Relaxed surfaces of SnSi2Ge (I212121)

Miller indices refer to the conventional cell with roughly a = 5.8 Å, b = 5.8 Å, c = 11.5 Å. A slab's termination, or an adsorbate's site, needn't be the most stable one. Unless it was free, the lattice is the bulk crystal's, which may come from another functional.

A (001) slab (6 Ge, 12 Si and 6 Sn atoms), relaxed in r2SCAN with the first 12 atoms held:
24
Lattice="5.7845 0 0 0 5.7777 0 0 0 30.0323" pbc="T T F"
Ge 0 1.248 11.418
Ge 2.892 4.53 11.418
Si 4.338 0 12.881
Sn 1.446 2.889 12.877
Si 3.089 1.444 14.287
Si 5.588 4.333 14.287
Sn 1.446 0 15.697
Si 4.338 2.889 15.693
Ge 0 1.641 17.155
Ge 2.892 4.137 17.155
Sn 4.338 0 18.614
Si 1.446 2.889 18.618
Sn 4.574 0.573 6.816
Si 0.603 2.416 7.793
Si 2.604 1.451 8.536
Si 0.01 4.547 8.451
Sn 4.275 2.867 9.929
Si 1.442 5.727 9.945
Si 2.664 1.482 20.046
Si 0.24 4.316 20.038
Si 1.353 0.081 21.47
Sn 4.404 2.813 21.487
Ge 3.573 5.195 22.26
Ge 5.399 0.897 23.081

A (001) slab (12 Ge, 24 Si and 12 Sn atoms), relaxed in r2SCAN:
48
Lattice="5.7845 0 0 0 11.5555 0 0 0 31.4909" pbc="T T F"
Ge 2.557 4.857 7.16
Ge 1.18 6.976 7.85
Sn 3.859 11.013 8.14
Sn 4.556 5.942 8.666
Si 1.874 9.074 8.799
Si 1.874 3.362 8.948
Si 2.682 1.314 9.798
Si 0.024 10.141 9.867
Si 2.743 7.213 10.103
Si 0.13 4.303 10.154
Si 1.274 0.055 11.289
Sn 4.204 2.816 11.393
Si 1.416 5.794 11.491
Sn 4.345 8.743 11.492
Ge 2.752 10.373 12.803
Ge 5.69 1.236 12.873
Ge 2.825 4.495 12.908
Ge 5.737 7.043 12.931
Si 4.218 0.003 14.314
Sn 1.336 2.88 14.346
Sn 1.402 8.705 14.342
Si 4.286 5.76 14.353
Si 2.993 1.444 15.745
Si 3.033 7.222 15.745
Si 5.495 10.125 15.713
Si 5.495 4.319 15.778
Sn 1.336 0.009 17.144
Sn 1.402 5.74 17.149
Si 4.286 8.684 17.138
Si 4.218 2.886 17.177
Ge 5.69 1.653 18.618
Ge 5.737 7.401 18.56
Ge 2.825 9.949 18.583
Ge 2.752 4.071 18.688
Sn 4.345 5.702 19.999
Si 1.416 8.651 20
Sn 4.204 0.073 20.098
Si 1.274 2.834 20.201
Si 0.13 10.142 21.337
Si 2.743 7.231 21.388
Si 0.024 4.303 21.624
Si 2.682 1.575 21.693
Si 1.874 11.083 22.543
Si 1.874 5.37 22.692
Sn 4.556 8.503 22.825
Sn 3.859 3.431 23.351
Ge 1.18 7.468 23.64
Ge 2.557 9.587 24.331

A (011) slab (12 Ge, 24 Si and 12 Sn atoms), relaxed in r2SCAN:
48
Lattice="5.7777 0 0 0 12.8496 0 0 0 29.7757" pbc="T T F"
Ge 4.974 9.453 7.386
Sn 2.129 5.612 7.585
Sn 5.65 11.943 8.296
Si 1.094 8.036 8.575
Si 0.192 3.737 8.844
Si 5.037 1.574 9.13
Si 3.046 9.433 9.068
Ge 4.222 5.332 9.498
Ge 2.075 11.596 9.585
Si 3.039 0.863 10.361
Si 5.621 7.162 10.398
Si 1.211 2.417 10.671
Si 4.255 8.942 10.992
Sn 0.038 10.984 11.537
Sn 2.794 4.484 11.587
Ge 1.15 6.41 12.27
Ge 4.156 0.066 12.361
Sn 5.758 2.046 12.963
Sn 2.783 8.38 13.009
Si 1.37 10.431 13.738
Si 4.231 4.008 13.753
Si 5.711 5.806 14.244
Si 2.833 12.209 14.268
Ge 1.608 1.351 14.872
Ge 4.496 7.763 14.904
Si 2.822 3.308 15.532
Si 5.722 9.754 15.508
Si 1.343 5.106 16.023
Si 4.259 11.533 16.038
Sn 5.672 0.734 16.767
Sn 2.869 7.068 16.813
Ge 1.268 9.048 17.414
Ge 4.039 2.704 17.506
Sn 5.683 4.63 18.189
Sn 2.926 10.98 18.238
Si 1.366 0.172 18.784
Si 4.1 6.697 19.104
Si 2.732 1.952 19.377
Si 0.15 8.251 19.414
Ge 4.964 10.368 20.19
Ge 1.334 3.782 20.277
Si 2.148 7.54 20.645
Si 0.157 12.531 20.707
Si 3.081 5.377 20.932
Si 3.983 1.078 21.2
Sn 2.761 10.021 21.48
Sn 5.018 3.502 22.191
Ge 2.085 12.511 22.389

A (010) slab (8 Ge, 16 Si and 8 Sn atoms), relaxed in r2SCAN:
32
Lattice="5.7777 0 0 0 11.4739 0 0 0 25.849" pbc="T T F"
Si 4.58 10.932 7.483
Ge 0.433 9.152 7.869
Sn 3.135 4.674 8.148
Sn 5.354 6.74 8.606
Si 2.665 10.025 8.644
Si 5.439 1.001 8.975
Ge 4.48 3.022 9.883
Si 1.52 0.09 9.987
Si 1.539 5.72 10.089
Ge 4.042 8.617 10.063
Si 0.082 4.355 11.393
Sn 2.982 1.542 11.523
Si 2.822 7.119 11.493
Sn 5.708 10.1 11.519
Si 4.365 5.76 12.652
Ge 1.25 2.915 12.925
Ge 1.638 8.652 12.924
Si 4.302 0.023 13.197
Sn 2.959 4.363 14.33
Sn 5.685 7.279 14.326
Si 0.067 1.382 14.356
Si 2.806 10.092 14.456
Ge 4.624 2.88 15.786
Si 1.349 11.457 15.76
Si 1.368 5.827 15.862
Ge 4.187 8.759 15.966
Si 3.228 6.738 16.874
Sn 3.313 1.003 17.243
Si 0.224 4.288 17.205
Sn 5.532 10.411 17.701
Ge 2.456 3.415 17.98
Si 4.087 5.195 18.366

A (100) slab (8 Ge, 16 Si and 8 Sn atoms), relaxed in r2SCAN:
32
Lattice="5.7845 0 0 0 11.4739 0 0 0 25.8355" pbc="T T F"
Ge 0.21 9.134 7.347
Si 1.84 10.912 7.97
Sn 4.688 3.976 8.159
Sn 1.025 1.82 8.574
Si 4.072 10.131 8.637
Si 1.033 7.597 9.014
Si 0.182 5.59 9.948
Ge 2.988 8.459 9.951
Si 5.487 11.452 10.023
Ge 3.019 2.879 10.054
Si 1.56 4.283 11.405
Si 4.286 1.394 11.473
Sn 4.411 6.972 11.549
Sn 1.347 9.996 11.481
Ge 0.039 2.823 12.643
Si 3.081 11.383 12.874
Si 2.703 5.646 12.961
Ge 5.745 8.56 13.192
Sn 1.374 1.235 14.286
Sn 4.438 4.259 14.355
Si 1.499 7.131 14.362
Si 4.224 10.02 14.43
Si 0.297 5.715 15.812
Ge 2.765 8.616 15.781
Ge 2.797 2.722 15.884
Si 5.603 11.327 15.887
Si 4.752 1.86 16.821
Si 1.713 4.394 17.198
Sn 4.76 7.557 17.262
Sn 1.097 9.713 17.677
Si 3.945 5.175 17.866
Ge 5.574 3.397 18.489

A (013) slab (16 Ge, 32 Si and 16 Sn atoms), relaxed in r2SCAN:
64
Lattice="5.7777 0 0 0 20.8037 0 0 0 27.0414" pbc="T T F"
Ge 2.221 17.4 7.31
Si 1.454 13.244 7.896
Si 5.076 4.918 8.139
Sn 5.421 0.34 8.249
Si 2.713 15.219 8.269
Ge 1.284 8.7 8.428
Si 4.448 2.776 8.6
Ge 3.885 18.866 8.715
Sn 2.591 11.039 8.75
Sn 3.123 6.658 9.081
Sn 0.228 17.305 9.134
Si 1.273 4.781 9.418
Si 4.629 15.131 9.499
Si 2.518 2.822 9.882
Si 0.177 13.235 9.885
Ge 1.44 0.696 10.232
Ge 4.751 11.179 10.223
Si 0.236 9.148 10.668
Si 2.865 19.616 10.794
Si 4.425 7.445 11.218
Si 1.475 17.816 11.335
Sn 2.961 15.68 11.501
Sn 5.742 5.276 11.609
Ge 4.001 3.242 11.825
Ge 1.381 13.613 11.928
Sn 5.642 1.227 12.301
Sn 3.054 11.6 12.294
Si 1.552 9.501 12.616
Si 4.265 19.879 12.678
Si 3 7.699 13.087
Si 5.756 18.087 13.126
Ge 1.721 5.684 13.521
Ge 4.61 16.029 13.521
Si 2.867 3.626 13.915
Si 0.111 14.014 13.954
Si 1.376 1.834 14.364
Si 4.441 12.212 14.425
Sn 0.166 10.113 14.747
Sn 2.754 20.486 14.74
Ge 4.27 8.1 15.113
Ge 1.113 18.471 15.216
Sn 2.853 16.437 15.433
Sn 0.072 6.034 15.54
Si 4.363 3.897 15.707
Si 1.536 14.268 15.823
Si 5.754 2.097 16.247
Si 3.124 12.566 16.373
Ge 4.329 0.213 16.81
Ge 1.862 10.534 16.819
Si 3.066 8.479 17.156
Si 5.406 18.891 17.16
Si 1.74 6.582 17.542
Si 4.162 16.932 17.623
Sn 3.117 4.408 17.908
Sn 0.234 15.055 17.961
Ge 0.996 2.848 18.326
Sn 5.48 10.674 18.291
Si 1.559 18.937 18.441
Ge 4.173 13.013 18.613
Sn 2.532 0.57 18.793
Si 5.601 6.494 18.773
Si 2.187 16.795 18.902
Si 4.343 8.469 19.145
Ge 5.11 4.313 19.731

A (013) slab (16 Ge, 32 Si and 16 Sn atoms), relaxed in r2SCAN:
64
Lattice="5.7777 0 0 0 20.8037 0 0 0 27.0414" pbc="T T F"
Ge 2.233 17.445 7.338
Si 1.466 13.267 7.93
Sn 5.537 0.312 8.053
Si 5.083 4.878 8.235
Si 2.697 15.263 8.275
Ge 1.262 8.715 8.414
Si 4.467 2.699 8.585
Ge 3.898 18.938 8.701
Sn 2.583 11.046 8.752
Sn 3.12 6.692 9.079
Sn 0.209 17.327 9.142
Si 1.322 4.779 9.42
Si 4.61 15.154 9.522
Si 2.543 2.795 9.867
Si 0.159 13.251 9.894
Ge 1.411 0.696 10.202
Ge 4.741 11.191 10.236
Si 0.228 9.155 10.666
Si 2.854 19.625 10.782
Si 4.423 7.45 11.218
Si 1.462 17.836 11.344
Sn 2.949 15.703 11.523
Sn 5.728 5.267 11.591
Ge 4.007 3.222 11.824
Ge 1.374 13.629 11.937
Sn 5.658 1.216 12.292
Sn 3.039 11.608 12.302
Si 1.547 9.501 12.612
Si 4.249 19.891 12.674
Si 2.987 7.693 13.08
Si 5.743 18.102 13.135
Ge 1.717 5.67 13.501
Ge 4.605 16.044 13.54
Si 2.855 3.611 13.907
Si 0.098 14.02 13.961
Si 1.36 1.822 14.368
Si 4.436 12.212 14.429
Sn 0.15 10.105 14.739
Sn 2.769 20.497 14.749
Ge 4.263 8.085 15.104
Ge 1.118 18.491 15.217
Sn 0.06 6.01 15.519
Sn 2.84 16.446 15.451
Si 4.35 3.877 15.697
Si 1.534 14.264 15.823
Si 5.743 2.089 16.259
Si 3.117 12.558 16.376
Ge 4.3 0.213 16.839
Ge 1.852 10.522 16.805
Si 3.048 8.462 17.147
Si 5.432 18.918 17.174
Si 1.721 6.56 17.519
Si 4.21 16.934 17.622
Sn 3.098 4.387 17.899
Sn 0.231 15.021 17.962
Ge 1.009 2.775 18.341
Sn 5.472 10.667 18.289
Si 1.579 19.014 18.457
Ge 4.151 12.998 18.628
Si 5.586 6.45 18.766
Si 2.194 16.835 18.807
Sn 2.648 0.597 18.988
Si 4.355 8.446 19.112
Ge 5.122 4.268 19.704
